Relaxed structures: F-43m NbFeSb(110) on Fd-3m Ge(110)

3 cells of NbFeSb(110) on 3 of Ge(110), with [1-1-2] along [1-1-2]; the film is strained by −4.3% and −4.3% in the plane and +3.7% along its normal. The learned potential PET-MAD placed the film on the substrate, for up to three pairs of terminations. DFT then relaxed up to 6 Å on each side of the interface, with the rest of the substrate held and the rest of the film rigid, and the same atoms of each slab alone.

The interface (33 Fe, 66 Ge, 6 H, 33 Nb and 33 Sb atoms), relaxed in r2SCAN+rVV10:
171
Lattice="4.0008 5.658 0 -8.0016 5.658 0 0 0 60.48" pbc="T T F"
H 0.011 1.942 7.587
H -6 5.136 7.583
H -1.999 5.136 7.583
H 2.002 5.136 7.583
H -3.99 7.6 7.587
H 0.011 7.6 7.587
Ge -3.997 2.852 8.829
Ge 0.004 2.852 8.829
Ge -1.997 4.229 8.829
Ge 2.004 4.229 8.829
Ge -3.997 8.509 8.829
Ge -1.997 9.887 8.829
Ge 0.004 1.418 10.8
Ge -5.998 5.659 10.8
Ge -1.997 5.659 10.8
Ge 2.004 5.659 10.8
Ge -3.997 7.076 10.8
Ge 0.004 7.076 10.8
Ge -3.999 2.829 12.803
Ge 0.002 2.829 12.803
Ge -5.999 4.246 12.802
Ge -1.998 4.246 12.802
Ge 2.003 4.246 12.802
Ge -3.999 8.487 12.803
Ge 0 1.415 14.803
Ge -6.001 5.658 14.803
Ge -2 5.658 14.803
Ge 2 5.658 14.803
Ge -4.001 7.072 14.803
Ge 0 7.072 14.803
Ge -4.001 2.829 16.804
Ge 0 2.829 16.804
Ge -6.001 4.244 16.804
Ge -2 4.244 16.804
Ge 2 4.244 16.804
Ge -4.001 8.487 16.804
Ge 0 1.415 18.804
Ge -6.001 5.658 18.804
Ge -2 5.658 18.804
Ge 2 5.658 18.804
Ge -4.001 7.072 18.804
Ge 0 7.072 18.804
Ge -4.001 2.829 20.804
Ge 0 2.829 20.804
Ge -6.001 4.244 20.804
Ge -2 4.244 20.804
Ge 2 4.244 20.804
Ge -4.001 8.487 20.804
Ge 0 1.415 22.805
Ge -6.001 5.658 22.805
Ge -2 5.658 22.805
Ge 2 5.658 22.805
Ge -4.001 7.072 22.805
Ge 0 7.072 22.805
Ge 0.003 2.844 24.812
Ge -2.022 4.205 24.778
Ge -5.997 4.257 24.801
Ge 2.012 4.264 24.829
Ge -3.992 8.501 24.793
Ge -0.025 8.464 24.795
Ge -0.069 6.984 26.727
Ge -0.006 1.472 26.846
Ge -2.035 5.567 26.78
Ge -5.99 5.745 26.753
Ge 1.982 5.682 26.848
Ge -3.932 7.086 26.784
Ge -3.829 8.699 28.628
Ge -2.15 4.039 28.709
Ge 1.956 4.077 28.7
Ge -0.213 8.167 28.816
Ge -5.823 4.602 28.872
Ge -0.1 2.653 29.022
Sb 1.937 5.996 30.876
Fe 1.166 3.558 30.959
Nb -0.767 4.993 30.977
Fe -0.192 7.303 31.043
Sb -4.801 7.676 30.998
Nb -2.16 8.663 30.994
Nb 0.525 1.093 31.09
Fe -5.56 5.324 31.102
Sb -3.451 4.06 31.176
Nb 2.531 4.025 33.096
Fe -0.801 0.687 33.194
Nb -2.761 2.091 33.193
Sb -0.081 3.068 33.167
Fe -2.102 4.469 33.198
Sb -6.767 4.908 33.241
Nb -4.128 5.902 33.237
Sb -1.426 6.846 33.194
Fe -3.503 8.212 33.162
Fe 1.178 3.515 35.341
Nb 0.548 1.175 35.366
Sb -3.415 3.999 35.358
Nb -0.782 4.941 35.363
Fe -5.47 5.403 35.371
Sb 1.917 5.88 35.353
Fe -0.142 7.285 35.357
Sb -4.766 7.804 35.351
Nb -2.116 8.7 35.374
Fe -0.805 0.689 37.522
Nb -2.786 2.109 37.522
Sb -0.087 3.065 37.523
Nb 2.548 3.995 37.522
Fe -2.139 4.461 37.522
Sb -6.755 4.95 37.523
Nb -4.12 5.881 37.522
Sb -1.421 6.837 37.523
Fe -3.472 8.233 37.522
Nb 0.548 1.166 39.689
Fe 1.195 3.518 39.689
Sb -3.421 4.008 39.689
Nb -0.786 4.938 39.689
Fe -5.473 5.404 39.689
Sb 1.913 5.894 39.689
Fe -0.138 7.29 39.689
Sb -4.755 7.779 39.689
Nb -2.119 8.71 39.689
Fe -0.805 0.689 41.855
Nb -2.786 2.109 41.855
Sb -0.087 3.065 41.855
Nb 2.548 3.995 41.855
Fe -2.139 4.461 41.855
Sb -6.755 4.95 41.855
Nb -4.12 5.881 41.855
Sb -1.421 6.837 41.855
Fe -3.472 8.233 41.855
Nb 0.548 1.166 44.021
Fe 1.195 3.518 44.021
Sb -3.421 4.008 44.021
Nb -0.786 4.938 44.021
Fe -5.473 5.404 44.021
Sb 1.913 5.894 44.021
Fe -0.138 7.29 44.021
Sb -4.755 7.779 44.021
Nb -2.119 8.71 44.021
Fe -0.805 0.689 46.187
Nb -2.786 2.109 46.187
Sb -0.087 3.065 46.188
Nb 2.548 3.995 46.187
Fe -2.139 4.461 46.187
Sb -6.755 4.95 46.188
Nb -4.12 5.881 46.187
Sb -1.421 6.837 46.188
Fe -3.472 8.233 46.187
Nb 0.556 1.17 48.322
Fe 1.206 3.521 48.316
Nb -0.777 4.942 48.322
Fe -5.462 5.407 48.316
Fe -0.128 7.293 48.316
Nb -2.111 8.714 48.322
Sb -3.413 4.011 48.379
Sb 1.922 5.897 48.379
Sb -4.746 7.782 48.379
Sb -0.085 3.067 50.447
Sb -6.753 4.953 50.447
Sb -1.418 6.839 50.447
Fe -0.775 0.701 50.51
Fe -2.109 4.473 50.51
Fe -3.442 8.245 50.51
Nb -2.769 2.118 50.591
Nb 2.565 4.004 50.591
Nb -4.103 5.89 50.591
Fe 1.187 3.517 52.519
Fe -5.482 5.403 52.519
Fe -0.147 7.289 52.519
Nb 0.597 1.186 52.581
Nb -0.737 4.958 52.581
Nb -2.071 8.73 52.581
Sb -3.358 4.033 52.88
Sb 1.977 5.919 52.88
Sb -4.691 7.805 52.88

The strained slab of F-43m NbFeSb(110) alone (33 Fe, 33 Nb and 33 Sb atoms), relaxed in r2SCAN+rVV10:
99
Lattice="4.0008 5.658 0 -8.0016 5.658 0 0 0 35.84" pbc="T T F"
Sb -3.378 4.029 6.836
Sb 1.956 5.915 6.836
Sb -4.712 7.801 6.836
Nb 0.54 1.177 7.236
Fe 1.154 3.509 7.25
Nb -0.794 4.949 7.236
Fe -5.514 5.395 7.25
Fe -0.18 7.281 7.25
Nb -2.128 8.721 7.236
Fe -0.839 0.677 9.216
Nb -2.869 2.081 9.178
Nb 2.465 3.966 9.178
Fe -2.173 4.449 9.216
Nb -4.203 5.853 9.178
Fe -3.506 8.221 9.216
Sb -0.167 3.041 9.334
Sb -6.835 4.927 9.334
Sb -1.501 6.813 9.334
Fe 1.153 3.502 11.438
Sb -3.454 3.996 11.394
Fe -5.515 5.388 11.438
Sb 1.88 5.882 11.394
Fe -0.18 7.274 11.438
Sb -4.788 7.768 11.394
Nb 0.514 1.158 11.451
Nb -0.82 4.93 11.451
Nb -2.153 8.702 11.451
Fe -0.844 0.677 13.589
Nb -2.825 2.097 13.589
Sb -0.126 3.053 13.589
Nb 2.509 3.983 13.589
Fe -2.178 4.449 13.589
Sb -6.794 4.939 13.589
Nb -4.159 5.869 13.589
Sb -1.46 6.824 13.589
Fe -3.511 8.221 13.589
Nb 0.509 1.154 15.755
Fe 1.156 3.506 15.755
Sb -3.46 3.995 15.755
Nb -0.825 4.926 15.755
Fe -5.512 5.392 15.755
Sb 1.874 5.882 15.755
Fe -0.178 7.278 15.755
Sb -4.794 7.768 15.755
Nb -2.158 8.698 15.755
Fe -0.844 0.677 17.921
Nb -2.825 2.097 17.921
Sb -0.126 3.053 17.921
Nb 2.509 3.983 17.921
Fe -2.178 4.449 17.921
Sb -6.794 4.939 17.921
Nb -4.159 5.869 17.921
Sb -1.46 6.824 17.921
Fe -3.511 8.221 17.921
Nb 0.509 1.154 20.087
Fe 1.156 3.506 20.087
Sb -3.46 3.995 20.087
Nb -0.825 4.926 20.087
Fe -5.512 5.392 20.087
Sb 1.874 5.882 20.087
Fe -0.178 7.278 20.087
Sb -4.794 7.768 20.087
Nb -2.158 8.698 20.087
Fe -0.844 0.677 22.254
Nb -2.825 2.097 22.254
Sb -0.126 3.053 22.254
Nb 2.509 3.983 22.254
Fe -2.178 4.449 22.254
Sb -6.794 4.939 22.254
Nb -4.159 5.869 22.254
Sb -1.46 6.824 22.254
Fe -3.511 8.221 22.254
Nb 0.517 1.158 24.388
Fe 1.167 3.509 24.382
Sb -3.452 3.998 24.445
Nb -0.816 4.93 24.388
Fe -5.501 5.395 24.382
Sb 1.882 5.885 24.445
Fe -0.167 7.281 24.382
Sb -4.786 7.771 24.445
Nb -2.15 8.702 24.388
Sb -0.124 3.055 26.513
Sb -6.792 4.941 26.513
Sb -1.457 6.827 26.513
Fe -0.814 0.689 26.576
Fe -2.148 4.461 26.576
Fe -3.481 8.233 26.576
Nb -2.808 2.106 26.658
Nb 2.526 3.992 26.658
Nb -4.142 5.878 26.658
Nb 0.557 1.174 28.647
Fe 1.147 3.505 28.585
Nb -0.776 4.946 28.647
Fe -5.521 5.391 28.585
Fe -0.186 7.277 28.585
Nb -2.11 8.718 28.647
Sb -3.397 4.021 28.946
Sb 1.938 5.907 28.946
Sb -4.731 7.793 28.946
